Relaxed structures from a DFT study of F on O's site in amorphous Ga-Zn oxide (Ga:Zn = 5:1)

They can include metastable forms and reference structures, such as a clean host or a free molecule. Learned potentials proposed many of the starting structures, and made any amorphous part.

A periodic cell (FGa60O101Zn12, charge +1), relaxed in r2SCAN:
174
Lattice="12.7669 0 0 0 12.7669 0 0 0 12.7669" pbc="T T T"
O 5.45 11.531 0.018
O 12.254 12.049 0.149
Ga 3.722 7.015 0.183
O 12.041 9.101 0.22
O 7.582 0.497 0.346
O 10.838 3.797 0.285
O 0.655 5.265 0.273
O 0.496 2.198 0.371
Ga 5.878 9.81 0.372
Ga 1.242 8.973 0.592
O 2.699 0.281 0.728
Ga 11.848 0.997 0.691
Ga 7.051 2.261 0.662
Ga 1.306 11.789 0.703
Zn 10.955 10.784 0.846
O 10.601 6.5 0.903
O 5.883 3.991 1.007
O 4.618 8.572 0.967
O 2.771 3.17 1.136
O 7.577 9.742 1.156
O 8.102 5.982 1.308
Zn 4.453 12.578 1.309
Zn 8.317 11.824 1.4
O 3.017 6.107 1.607
Ga 1.772 1.68 1.659
Ga 11.507 7.954 1.735
Ga 4.434 3.103 1.836
O 0.598 7.686 1.871
O 1.668 10.307 1.888
Ga 1.078 5.872 1.982
O 5.228 1.452 2.117
Ga 11.21 3.553 2.07
O 0.637 0.173 2.178
Ga 6.675 5.252 2.233
O 10.217 9.326 2.183
O 11.079 1.734 2.265
O 7.881 2.235 2.406
Ga 9.645 6.118 2.597
O 10.086 11.922 2.61
O 12.717 4.332 2.689
Ga 8.129 8.86 2.702
O 5.353 6.438 2.82
Ga 4.869 8.209 2.779
O 9.827 4.335 3.004
O 4.397 11.346 2.952
O 7.176 12.127 3.022
Ga 6.699 1.101 3.247
O 11.243 6.978 3.345
Ga 2.794 10.491 3.327
Ga 3.661 5.644 3.355
O 6.306 9.132 3.398
O 4.301 3.899 3.524
O 1.607 2.112 3.625
O 8.5 7.237 3.574
Ga 10.423 0.668 3.666
O 1.777 5.542 3.722
Ga 6.013 10.921 3.735
O 7.012 4.338 3.813
O 3.402 8.771 3.76
Ga 10.289 10.464 3.784
Ga 0.943 0.385 3.949
Ga 8.591 3.276 3.931
Ga 0.793 3.731 4.247
O 8.692 9.636 4.399
O 1.916 11.683 4.563
O 12.018 0.38 4.667
O 9.184 1.582 4.684
O 11.76 9.744 4.692
Ga 11.841 7.867 4.807
O 6.265 1.773 4.911
Ga 5.545 3.559 4.884
O 3.757 6.314 5.15
O 11.995 3.109 5.275
Ga 8.764 7.963 5.381
O 10.053 11.579 5.402
O 6.572 11.095 5.494
Ga 1.917 6.151 5.605
O 9.079 4.043 5.654
O 0.536 7.355 5.711
Zn 3.735 8.396 5.678
O 1.608 4.326 5.882
O 10.451 7.431 6.006
O 3.79 10.342 6.075
Ga 8.412 11.005 6.092
Ga 12.163 1.417 6.23
O 4.188 2.607 6.203
O 7.504 7.06 6.347
Ga 11.73 10.931 6.255
Ga 10.695 3.759 6.386
O 6.125 4.427 6.424
Ga 2.193 11.182 6.363
Zn 7.918 5.201 6.563
Zn 5.145 6.024 6.554
Zn 8.636 1.391 6.666
Ga 5.607 1.524 6.696
O 1.219 1.61 6.687
Ga 2.491 2.967 6.796
O 0.761 10.096 6.767
Ga 5.306 11.017 6.801
O 5.071 7.937 7.031
O 8.432 9.351 7.026
O 2.53 7.572 7.164
O 12.251 12.508 7.214
O 10.588 2.005 7.304
O 8.195 12.329 7.41
Ga 6.781 8.426 7.544
O 5.1 12.712 7.462
O 7.05 2.111 7.647
Ga 0.914 8.414 7.564
Ga 11.021 6.793 7.673
O 2.533 12.321 7.744
O 10.977 4.942 7.755
O 10.96 10.253 7.796
O 6.058 10.127 8.214
Ga 0.972 0.34 8.279
O 12.517 7.358 8.416
O 2.509 3.683 8.48
Zn 6.494 3.753 8.529
O 4.697 5.709 8.487
O 8.163 4.9 8.612
Ga 3.777 7.331 8.551
Ga 9.588 9.363 8.678
O 9.689 7.478 8.825
Ga 4.022 12.558 9.019
Ga 11.01 1.52 9.137
Ga 7.572 11.91 9.094
O 0.062 1.69 9.166
O 6.944 7.651 9.207
Ga 11.684 11.158 9.283
Zn 10.007 4.456 9.366
Zn 0.966 3.346 9.468
Ga 8.287 6.485 9.536
O 1.474 8.928 9.5
Ga 3.6 4.695 9.627
O 0.623 11.706 9.606
O 2.542 6.263 9.735
O 8.422 10.358 9.697
O 3.46 1.27 9.798
O 3.555 10.951 9.842
O 10.609 12.598 9.77
O 4.444 8.353 9.944
Ga 5.211 10.083 9.944
O 5.845 11.951 10.008
O 10.058 2.733 10.099
O 5.336 3.757 10.149
O 11.005 9.708 10.189
Ga 1.843 10.529 10.336
O 7.995 0.281 10.524
Ga 1.478 7.428 10.542
Ga 5.918 7.456 10.788
O 0.133 4.059 10.949
Ga 4.278 2.356 10.96
O 10.169 5.447 11.127
O 2.952 3.678 11.219
O 7.517 6.202 11.24
F 12.417 7.114 11.157
O 6.342 9.258 11.401
Ga 9.572 12.626 11.358
Ga 11.134 8.526 11.489
Zn 8.373 9.723 11.579
Ga 6.422 0.045 11.685
Zn 6.336 4.597 11.748
O 9.4 8.094 11.816
Ga 9.678 2.883 11.918
O 4.981 6.273 11.867
O 5.496 1.64 12.107
Ga 11.799 5.07 12.052
O 1.638 10.444 12.144
O 7.941 3.348 12.207
O 2.185 7.782 12.228
O 10.33 1.202 12.357
Ga 1.452 3.682 12.365
Ga 9.047 6.348 12.444
O 9.394 11.171 12.468

A periodic cell (FGa60O101Zn12, charge +1), relaxed in HSE06:
174
Lattice="12.7669 0 0 0 12.7669 0 0 0 12.7669" pbc="T T T"
O 5.463 11.531 0.023
Ga 3.74 7.03 0.199
O 12.036 9.098 0.227
O 12.255 12.054 0.166
O 7.586 0.5 0.338
O 10.843 3.792 0.283
O 0.656 5.251 0.277
O 0.505 2.192 0.371
Ga 5.892 9.811 0.371
Ga 1.235 8.975 0.598
O 2.696 0.271 0.736
Ga 11.852 1.004 0.684
Ga 7.055 2.26 0.656
Ga 1.304 11.786 0.707
Zn 10.951 10.785 0.85
O 10.587 6.511 0.923
O 5.884 3.991 1.005
O 4.639 8.578 0.977
O 2.778 3.155 1.132
O 7.582 9.744 1.16
O 8.1 5.974 1.304
Zn 4.452 12.571 1.314
Zn 8.312 11.831 1.405
O 3.022 6.114 1.607
Ga 1.774 1.67 1.659
Ga 11.5 7.957 1.745
Ga 4.439 3.104 1.83
O 0.589 7.68 1.863
O 1.679 10.305 1.886
Ga 1.079 5.873 1.977
O 5.228 1.457 2.106
Ga 11.208 3.557 2.068
O 0.644 0.169 2.181
Ga 6.675 5.25 2.231
O 10.223 9.336 2.197
O 11.08 1.738 2.254
O 7.871 2.239 2.402
Ga 9.643 6.121 2.597
O 10.08 11.924 2.628
O 12.71 4.331 2.695
Ga 8.138 8.871 2.705
O 5.353 6.44 2.818
Ga 4.883 8.213 2.788
O 9.825 4.337 2.997
O 4.396 11.351 2.965
O 7.162 12.136 3.021
Ga 6.691 1.108 3.239
Ga 3.662 5.644 3.349
Ga 2.798 10.492 3.329
O 11.237 6.989 3.354
O 6.314 9.145 3.391
O 4.312 3.906 3.512
O 1.601 2.104 3.62
O 8.503 7.246 3.565
Ga 10.425 0.68 3.656
O 1.779 5.528 3.706
Ga 6.014 10.927 3.738
O 7.014 4.332 3.804
O 3.421 8.782 3.762
Ga 10.288 10.469 3.8
Ga 0.938 0.378 3.947
Ga 8.594 3.279 3.925
Ga 0.788 3.717 4.24
O 8.696 9.631 4.405
O 1.912 11.68 4.564
O 12.013 0.4 4.658
O 9.184 1.587 4.673
O 11.754 9.744 4.707
Ga 11.844 7.87 4.814
O 6.244 1.769 4.901
Ga 5.547 3.555 4.874
O 3.736 6.317 5.142
O 11.997 3.114 5.288
Ga 8.767 7.96 5.373
O 10.049 11.565 5.42
O 6.572 11.093 5.495
O 9.084 4.046 5.647
Ga 1.903 6.14 5.575
O 0.547 7.355 5.698
Zn 3.725 8.4 5.689
O 1.61 4.321 5.864
O 10.451 7.437 6.006
O 3.787 10.349 6.08
Ga 8.408 11 6.104
Ga 12.163 1.42 6.226
O 4.179 2.608 6.199
O 7.521 7.063 6.349
Ga 11.721 10.919 6.271
Ga 10.691 3.757 6.387
O 6.113 4.432 6.405
Ga 2.188 11.177 6.362
Zn 7.905 5.195 6.551
Zn 5.113 6.014 6.551
Zn 8.632 1.384 6.664
Ga 5.589 1.523 6.685
O 1.214 1.612 6.692
Ga 2.484 2.968 6.792
O 0.76 10.093 6.772
Ga 5.306 11.02 6.799
O 5.076 7.928 7.023
O 8.425 9.352 7.034
O 2.533 7.588 7.175
O 12.252 12.507 7.191
O 10.589 2.004 7.307
O 8.18 12.324 7.415
Ga 6.778 8.419 7.539
O 5.083 12.712 7.454
O 7.035 2.111 7.625
Ga 0.92 8.416 7.572
O 10.966 4.947 7.749
Ga 11.01 6.794 7.67
O 2.519 12.312 7.747
O 10.952 10.266 7.816
O 6.044 10.12 8.207
Ga 0.954 0.322 8.268
O 12.499 7.377 8.395
O 2.504 3.682 8.475
Zn 6.505 3.742 8.534
O 4.676 5.706 8.477
O 8.163 4.901 8.614
Ga 3.78 7.333 8.551
Ga 9.584 9.358 8.678
O 9.679 7.475 8.823
Ga 4.012 12.556 9.013
Ga 11.007 1.517 9.137
Ga 7.572 11.9 9.1
O 0.056 1.67 9.161
O 6.93 7.645 9.203
Ga 11.671 11.15 9.311
Zn 10.007 4.462 9.37
Zn 0.979 3.307 9.478
Ga 8.273 6.488 9.527
O 1.474 8.928 9.514
Ga 3.591 4.694 9.619
O 0.612 11.693 9.601
O 2.551 6.269 9.748
O 8.42 10.351 9.696
O 3.483 1.273 9.795
O 10.608 12.601 9.781
O 4.447 8.358 9.938
Ga 5.208 10.086 9.937
O 3.554 10.96 9.852
O 5.849 11.944 10.005
O 10.073 2.738 10.103
O 5.338 3.768 10.146
O 10.998 9.698 10.199
Ga 1.841 10.533 10.339
O 7.992 0.271 10.525
Ga 1.511 7.442 10.563
Ga 5.918 7.47 10.79
Ga 4.293 2.363 10.95
O 0.158 4.043 10.957
O 10.193 5.452 11.137
O 2.958 3.671 11.213
O 7.531 6.207 11.235
F 12.444 7.128 11.154
O 6.34 9.263 11.4
Ga 9.564 12.632 11.366
Ga 11.145 8.514 11.493
Zn 8.389 9.719 11.577
Ga 6.42 0.045 11.684
Zn 6.344 4.607 11.748
O 9.413 8.09 11.823
Ga 9.681 2.881 11.919
O 4.996 6.297 11.88
Ga 11.815 5.041 12.043
O 5.508 1.645 12.093
O 1.621 10.444 12.144
O 7.948 3.344 12.208
O 2.203 7.796 12.247
O 10.334 1.204 12.351
Ga 1.469 3.675 12.372
Ga 9.056 6.348 12.447
O 9.395 11.177 12.469

A periodic cell (FGa60O101Zn12, charge -1), relaxed in r2SCAN:
174
Lattice="12.7669 0 0 0 12.7669 0 0 0 12.7669" pbc="T T T"
Ga 3.68 7.059 0.144
O 0.679 5.217 0.157
O 12.217 12.116 0.178
O 10.876 3.773 0.332
O 12.039 9.112 0.27
Ga 5.968 9.791 0.342
O 7.563 0.526 0.367
O 0.487 2.173 0.582
Ga 7.044 2.295 0.645
Ga 1.25 8.932 0.551
O 2.693 0.244 0.715
Ga 11.777 1.063 0.672
Zn 10.964 10.731 0.741
Ga 1.269 11.771 0.705
O 5.869 3.991 1.046
O 10.544 6.494 1.006
O 4.73 8.556 0.963
O 2.779 3.099 1.165
O 7.64 9.765 1.17
O 8.077 5.973 1.336
Zn 4.449 12.538 1.29
Zn 8.322 11.839 1.413
O 3.042 6.043 1.573
Ga 1.792 1.587 1.74
Ga 11.498 7.945 1.724
Ga 4.436 3.101 1.873
Ga 1.094 5.849 1.887
O 0.584 7.635 1.874
O 1.689 10.274 1.857
O 5.169 1.426 2.142
Ga 11.196 3.561 2.103
O 10.191 9.32 2.21
O 0.695 0.071 2.259
O 11.047 1.737 2.295
Ga 6.66 5.257 2.271
O 7.82 2.282 2.417
Ga 9.632 6.12 2.638
O 10.064 11.929 2.628
O 12.717 4.345 2.667
Ga 8.185 8.877 2.719
Ga 4.921 8.231 2.776
O 5.352 6.449 2.866
O 4.412 11.337 2.948
O 7.164 12.168 3.03
O 9.825 4.337 3.083
Ga 6.649 1.131 3.259
Ga 3.664 5.662 3.346
Ga 2.804 10.474 3.291
O 11.246 7.013 3.394
O 6.356 9.161 3.39
O 4.292 3.91 3.553
O 8.504 7.242 3.622
Ga 10.413 0.661 3.679
O 1.609 2.096 3.66
O 1.773 5.52 3.677
O 3.426 8.761 3.735
Ga 6.03 10.934 3.742
Ga 10.314 10.477 3.779
Ga 8.547 3.267 3.947
O 6.991 4.377 3.885
Ga 0.947 0.366 4.01
Ga 0.78 3.72 4.216
O 8.733 9.639 4.44
O 1.973 11.688 4.556
O 12.007 0.404 4.679
O 9.141 1.554 4.67
O 11.821 9.812 4.666
Ga 11.937 7.942 4.772
O 6.231 1.838 4.925
Ga 5.496 3.645 4.969
O 11.961 3.126 5.244
O 3.719 6.261 5.189
Ga 8.87 7.966 5.393
O 10.074 11.586 5.425
Ga 1.907 6.113 5.509
O 6.606 11.148 5.497
O 8.984 3.932 5.718
O 0.663 7.445 5.674
Zn 3.808 8.398 5.664
O 1.548 4.322 5.873
O 10.598 7.587 6.031
O 3.831 10.359 6.049
Ga 8.43 11.031 6.105
Ga 12.157 1.445 6.235
O 4.153 2.623 6.239
Ga 11.727 10.947 6.281
Ga 2.26 11.214 6.335
Ga 10.66 3.774 6.352
O 5.475 7.968 6.44
O 5.985 4.542 6.54
Zn 8.627 1.432 6.648
O 1.229 1.592 6.621
Zn 7.827 5.157 6.564
O 7.923 7.014 6.589
Ga 5.572 1.521 6.694
O 0.785 10.177 6.713
Ga 2.448 2.984 6.818
Zn 4.946 6.144 6.834
Ga 5.349 10.977 6.808
O 8.475 9.42 7.074
O 2.684 7.729 7.221
O 12.224 12.528 7.199
O 10.589 2.033 7.291
Ga 1.015 8.494 7.415
O 8.221 12.368 7.423
O 5.116 12.69 7.449
Ga 6.855 8.416 7.494
O 7.028 2.118 7.627
O 10.944 5.013 7.662
Ga 11.007 6.851 7.676
O 2.554 12.344 7.734
O 11.032 10.235 7.856
O 6.022 10.066 8.228
Ga 0.95 0.264 8.252
O 12.57 7.472 8.321
O 2.446 3.761 8.486
Zn 6.554 3.705 8.595
O 8.176 4.88 8.656
O 4.409 6.048 8.7
Ga 9.605 9.404 8.72
O 9.744 7.504 8.902
Ga 3.228 7.541 9.031
Ga 4.035 12.574 9.015
Ga 11.02 1.534 9.126
O 0.071 1.655 9.064
Ga 7.605 11.959 9.109
O 6.889 7.606 9.152
Zn 10.059 4.507 9.326
O 1.651 8.844 9.382
Ga 11.675 11.15 9.388
Ga 8.274 6.502 9.514
Zn 1.008 3.263 9.551
O 0.651 11.624 9.568
O 3.556 1.362 9.703
Ga 3.416 4.845 9.703
O 8.407 10.392 9.702
O 10.617 12.629 9.796
O 2.133 6.283 9.916
O 3.573 10.996 9.876
O 10.063 2.763 10.04
Ga 5.254 10.123 9.981
O 5.869 11.982 9.996
O 5.358 3.864 10.113
F 12.243 5.582 10.069
O 4.435 8.449 10.083
Ga 0.559 7.282 10.182
O 10.904 9.806 10.341
Ga 1.881 10.423 10.331
O 7.993 0.344 10.528
Ga 5.908 7.472 10.768
Ga 4.354 2.444 10.888
O 0.143 3.433 11.157
O 2.996 3.714 11.242
O 7.544 6.282 11.248
O 10.045 5.181 11.252
Ga 11.435 8.356 11.354
O 6.453 9.262 11.381
Ga 9.563 12.703 11.382
Zn 8.576 9.671 11.56
Ga 6.426 0.065 11.693
Zn 6.338 4.686 11.751
O 9.597 8.045 11.793
Ga 9.661 3.056 11.864
Ga 11.894 4.827 11.877
O 4.977 6.281 11.858
O 5.496 1.668 12.082
O 1.542 10.477 12.107
O 7.892 3.385 12.184
O 2.231 7.862 12.242
O 10.285 1.317 12.332
Ga 1.519 3.563 12.463
Ga 9.096 6.366 12.469
O 9.376 11.242 12.481
O 5.481 11.516 12.765

A periodic cell (FGa60O101Zn12, charge -1), relaxed in HSE06:
174
Lattice="12.7669 0 0 0 12.7669 0 0 0 12.7669" pbc="T T T"
O 5.495 11.518 0.006
O 0.689 5.206 0.166
Ga 3.7 7.076 0.16
O 12.221 12.123 0.191
O 10.896 3.768 0.327
O 12.037 9.112 0.278
Ga 5.979 9.794 0.343
O 7.57 0.529 0.36
O 0.502 2.167 0.572
Ga 7.054 2.295 0.64
Ga 1.249 8.934 0.554
O 2.693 0.235 0.723
Ga 11.785 1.073 0.659
Zn 10.967 10.737 0.746
Ga 1.271 11.769 0.708
O 5.875 3.991 1.047
O 10.54 6.504 1.013
O 4.75 8.564 0.978
O 2.79 3.087 1.156
O 7.643 9.77 1.177
O 8.078 5.971 1.332
Zn 4.45 12.535 1.296
Zn 8.317 11.843 1.42
O 3.053 6.054 1.577
Ga 1.796 1.581 1.735
Ga 11.496 7.948 1.731
Ga 4.443 3.104 1.868
Ga 1.105 5.855 1.881
O 0.579 7.631 1.867
O 1.698 10.273 1.857
O 5.168 1.431 2.139
Ga 11.2 3.564 2.098
O 10.197 9.328 2.224
O 0.704 0.068 2.258
O 11.051 1.74 2.282
Ga 6.662 5.258 2.266
O 7.813 2.283 2.415
Ga 9.631 6.122 2.632
O 10.056 11.931 2.649
O 12.714 4.342 2.674
Ga 8.196 8.888 2.723
Ga 4.937 8.235 2.787
O 5.358 6.452 2.868
O 4.413 11.341 2.961
O 7.151 12.179 3.033
O 9.823 4.338 3.065
Ga 6.641 1.139 3.255
Ga 3.67 5.666 3.344
Ga 2.809 10.475 3.291
O 11.244 7.023 3.398
O 6.367 9.174 3.388
O 4.303 3.919 3.543
O 8.512 7.249 3.611
Ga 10.416 0.674 3.667
O 1.606 2.084 3.654
O 1.779 5.51 3.656
O 3.444 8.772 3.739
Ga 6.032 10.938 3.746
Ga 10.312 10.481 3.795
Ga 8.553 3.272 3.939
O 6.996 4.372 3.873
Ga 0.942 0.356 4.005
Ga 0.771 3.699 4.209
O 8.738 9.631 4.449
O 1.968 11.682 4.558
O 12.003 0.416 4.67
O 9.147 1.564 4.663
O 11.813 9.807 4.682
Ga 11.935 7.94 4.781
O 6.212 1.838 4.917
Ga 5.502 3.645 4.957
O 3.695 6.269 5.185
O 11.961 3.125 5.256
Ga 8.873 7.956 5.384
O 10.069 11.571 5.442
Ga 1.887 6.1 5.47
O 6.607 11.145 5.5
O 8.998 3.952 5.7
O 0.663 7.436 5.676
Zn 3.809 8.406 5.676
O 1.548 4.314 5.849
O 10.595 7.579 6.032
O 3.832 10.372 6.053
Ga 8.426 11.021 6.118
Ga 12.155 1.442 6.232
O 4.144 2.627 6.238
Ga 11.718 10.934 6.295
Ga 2.256 11.209 6.336
Ga 10.657 3.77 6.354
O 5.476 7.954 6.438
O 5.977 4.548 6.516
Zn 7.816 5.157 6.55
Zn 8.625 1.416 6.643
O 1.219 1.595 6.631
O 7.922 7.018 6.579
Ga 5.557 1.528 6.687
O 0.784 10.171 6.716
Ga 2.439 2.982 6.808
Zn 4.923 6.136 6.835
Ga 5.348 10.991 6.809
O 8.466 9.416 7.083
O 2.692 7.764 7.239
O 12.223 12.523 7.181
O 10.587 2.028 7.29
Ga 1.018 8.494 7.422
O 8.205 12.358 7.43
O 5.098 12.699 7.446
Ga 6.849 8.413 7.489
O 7.022 2.12 7.602
O 10.945 5.011 7.66
Ga 11.004 6.846 7.676
O 2.539 12.338 7.738
O 11.024 10.24 7.871
Ga 0.931 0.244 8.247
O 6.009 10.065 8.22
O 12.563 7.478 8.314
O 2.427 3.753 8.477
Zn 6.586 3.686 8.613
O 8.184 4.885 8.652
O 4.379 6.035 8.702
Ga 9.6 9.397 8.72
O 9.736 7.498 8.896
Ga 3.224 7.546 9.037
Ga 4.024 12.575 9.014
Ga 11.007 1.524 9.124
O 0.055 1.629 9.065
O 6.875 7.6 9.145
Ga 7.601 11.944 9.117
Zn 10.061 4.508 9.33
O 1.638 8.847 9.394
Ga 11.659 11.146 9.407
Zn 1.003 3.218 9.546
Ga 8.262 6.506 9.503
O 0.635 11.612 9.567
O 3.575 1.362 9.713
Ga 3.372 4.849 9.69
O 8.403 10.381 9.701
O 10.607 12.627 9.804
O 2.119 6.296 9.916
O 3.566 11 9.878
O 10.072 2.763 10.041
Ga 5.247 10.125 9.973
O 5.868 11.974 9.996
O 5.393 3.857 10.122
F 12.244 5.58 10.079
O 4.438 8.451 10.075
Ga 0.548 7.291 10.171
O 10.893 9.797 10.345
Ga 1.875 10.426 10.336
O 7.986 0.331 10.53
Ga 5.91 7.484 10.771
Ga 4.376 2.456 10.879
O 0.171 3.439 11.16
O 3.011 3.721 11.229
O 7.555 6.287 11.239
O 10.055 5.173 11.263
Ga 11.429 8.357 11.366
O 6.445 9.267 11.381
Ga 9.552 12.713 11.392
Zn 8.589 9.675 11.56
Ga 6.422 0.066 11.694
Zn 6.348 4.693 11.748
O 9.599 8.041 11.801
Ga 9.671 3.066 11.864
Ga 11.912 4.819 11.877
O 4.997 6.306 11.874
O 5.507 1.671 12.078
O 1.532 10.48 12.108
O 7.908 3.386 12.194
O 10.293 1.324 12.324
O 2.253 7.877 12.266
Ga 1.538 3.564 12.463
Ga 9.101 6.363 12.467
O 9.381 11.249 12.483

A periodic cell (Ga60O102Zn12), relaxed in r2SCAN:
174
Lattice="12.7669 0 0 0 12.7669 0 0 0 12.7669" pbc="T T T"
O 5.481 11.533 0.047
Ga 3.7 7.041 0.168
O 12.015 9.118 0.244
O 12.252 12.097 0.162
O 7.627 0.504 0.337
O 10.973 3.894 0.268
O 0.752 5.238 0.301
O 0.537 2.175 0.372
Ga 5.915 9.804 0.375
Ga 11.832 1.056 0.632
Ga 7.138 2.278 0.641
Ga 1.22 8.961 0.586
O 2.715 0.266 0.698
Ga 1.305 11.79 0.709
Zn 10.969 10.778 0.797
O 10.561 6.528 0.935
O 5.902 3.97 1.028
O 4.647 8.576 0.969
O 2.798 3.147 1.161
O 7.615 9.748 1.152
O 8.086 5.977 1.328
Zn 4.447 12.556 1.33
Zn 8.335 11.825 1.42
O 3.056 6.157 1.643
Ga 1.8 1.653 1.667
Ga 11.498 7.967 1.743
Ga 4.457 3.081 1.858
O 0.59 7.677 1.88
O 1.678 10.294 1.888
Ga 11.246 3.601 2.047
Ga 1.118 5.878 1.992
O 0.7 0.15 2.207
O 5.184 1.417 2.182
O 11.109 1.771 2.239
O 10.202 9.345 2.214
Ga 6.673 5.242 2.255
O 7.878 2.229 2.412
Ga 9.642 6.128 2.612
O 10.095 11.942 2.633
O 12.732 4.359 2.724
Ga 8.169 8.878 2.708
Ga 4.886 8.207 2.778
O 5.384 6.441 2.871
O 9.832 4.335 2.99
O 4.395 11.338 2.975
O 7.176 12.128 3.028
Ga 6.687 1.1 3.251
Ga 2.792 10.473 3.334
Ga 3.689 5.651 3.379
O 11.238 6.994 3.36
O 6.328 9.141 3.38
O 4.327 3.903 3.539
Ga 10.46 0.708 3.635
O 1.626 2.111 3.645
O 8.504 7.249 3.588
O 1.81 5.532 3.736
Ga 6.019 10.917 3.745
O 7.025 4.329 3.834
O 3.429 8.766 3.78
Ga 10.304 10.49 3.812
Ga 8.606 3.275 3.929
Ga 0.971 0.38 3.974
Ga 0.815 3.728 4.256
O 8.7 9.65 4.424
O 1.925 11.664 4.588
O 12.028 0.394 4.652
O 9.215 1.592 4.678
O 11.77 9.751 4.719
Ga 11.858 7.873 4.815
O 6.286 1.771 4.93
Ga 5.555 3.557 4.909
O 3.766 6.308 5.184
O 12.01 3.104 5.275
Ga 8.773 7.97 5.391
O 6.575 11.088 5.507
O 10.068 11.566 5.453
Ga 1.924 6.146 5.617
O 9.081 4.049 5.653
O 0.557 7.357 5.705
Zn 3.756 8.382 5.706
O 1.616 4.321 5.901
O 10.462 7.444 6.013
O 3.796 10.328 6.105
Ga 8.418 10.99 6.113
Ga 12.175 1.408 6.225
O 4.195 2.593 6.216
Ga 11.729 10.906 6.309
Ga 10.7 3.745 6.368
O 7.516 7.063 6.351
Ga 2.198 11.165 6.383
O 6.113 4.434 6.45
Zn 7.909 5.205 6.559
Zn 5.122 6.025 6.621
Zn 8.648 1.375 6.666
Ga 5.614 1.51 6.709
O 1.228 1.599 6.694
Ga 2.496 2.956 6.812
O 0.768 10.083 6.799
Ga 5.315 11.004 6.82
O 5.08 7.938 7.062
O 8.446 9.343 7.055
O 2.535 7.567 7.194
O 12.26 12.505 7.199
O 10.596 1.991 7.293
O 8.189 12.323 7.422
O 5.101 12.701 7.479
O 7.062 2.107 7.648
Ga 0.93 8.415 7.619
Ga 6.79 8.412 7.566
O 10.98 4.937 7.728
Ga 11.019 6.788 7.671
O 2.534 12.312 7.763
O 10.978 10.246 7.867
O 6.078 10.13 8.235
Ga 0.957 0.297 8.292
O 12.523 7.328 8.404
O 2.517 3.663 8.5
Zn 6.498 3.739 8.546
O 4.663 5.723 8.536
O 8.139 4.911 8.604
Ga 3.708 7.326 8.639
Ga 9.594 9.344 8.721
O 9.701 7.456 8.842
Ga 4.021 12.537 9.042
Ga 11.013 1.496 9.131
Ga 7.567 11.893 9.108
O 0.067 1.657 9.177
O 6.968 7.645 9.227
Zn 9.974 4.43 9.293
Ga 11.659 11.123 9.402
Zn 0.972 3.314 9.481
O 1.473 8.853 9.536
Ga 8.303 6.471 9.581
O 0.62 11.654 9.612
Ga 3.577 4.695 9.669
O 8.421 10.354 9.715
O 3.486 1.255 9.826
O 2.51 6.256 9.804
O 3.55 10.92 9.846
O 10.604 12.598 9.82
O 10.043 2.722 10.042
O 4.463 8.351 9.973
Ga 5.223 10.072 9.965
O 5.835 11.942 10.03
O 5.349 3.75 10.162
O 10.963 9.681 10.279
Ga 1.843 10.461 10.346
O 7.968 0.299 10.515
Ga 1.282 7.312 10.591
Ga 5.93 7.45 10.808
Ga 4.305 2.349 10.979
O 0.156 4.03 10.961
O 10.043 5.277 11.149
O 2.977 3.659 11.243
O 12.338 6.951 11.222
O 7.484 6.203 11.263
O 6.368 9.258 11.409
Ga 9.532 12.735 11.406
Ga 11.198 8.365 11.47
Zn 8.458 9.722 11.597
Ga 6.424 0.044 11.702
Zn 6.324 4.6 11.769
O 9.407 8.046 11.794
Ga 9.765 3.101 11.86
O 4.968 6.27 11.881
Ga 11.901 5.227 11.976
O 5.528 1.649 12.135
O 1.603 10.448 12.149
O 7.984 3.397 12.212
O 2.18 7.804 12.22
O 10.329 1.34 12.325
Ga 1.466 3.663 12.379
Ga 9.028 6.326 12.464
O 9.399 11.235 12.477
